Relaxed crystal structures

CaHfS3 (Pnma), relaxed in r2SCAN:
{"group": "Pnma", "cell": {"a": 6.999, "b": 9.562, "c": 6.533}, "sites": [["Ca", "4c", 0.0908, 0.25, 0.4681], ["Hf", "4a", 0, 0, 0], ["S", "4c", 0.4672, 0.25, 0.622], ["S", "8d", 0.1911, 0.5616, 0.6841]]}

CaZrS3 (Pnma), relaxed in r2SCAN:
{"group": "Pnma", "cell": {"a": 7.056, "b": 9.623, "c": 6.556}, "sites": [["Ca", "4c", 0.0921, 0.25, 0.4671], ["Zr", "4a", 0, 0, 0], ["S", "4c", 0.4648, 0.25, 0.6253], ["S", "8d", 0.1904, 0.5635, 0.683]]}

CaSnO3 (Pnma), relaxed in r2SCAN:
{"group": "Pnma", "cell": {"a": 5.684, "b": 7.894, "c": 5.513}, "sites": [["Ca", "4c", 0.0533, 0.25, 0.4859], ["Sn", "4a", 0, 0, 0], ["O", "4c", 0.4614, 0.25, 0.6036], ["O", "8d", 0.2013, 0.5543, 0.6979]]}

CaPbO3 (Pnma), relaxed in r2SCAN:
{"group": "Pnma", "cell": {"a": 5.91, "b": 8.172, "c": 5.664}, "sites": [["Ca", "4c", 0.0607, 0.25, 0.4819], ["Pb", "4a", 0, 0, 0], ["O", "4c", 0.4406, 0.25, 0.6267], ["O", "8d", 0.1953, 0.5666, 0.6904]]}
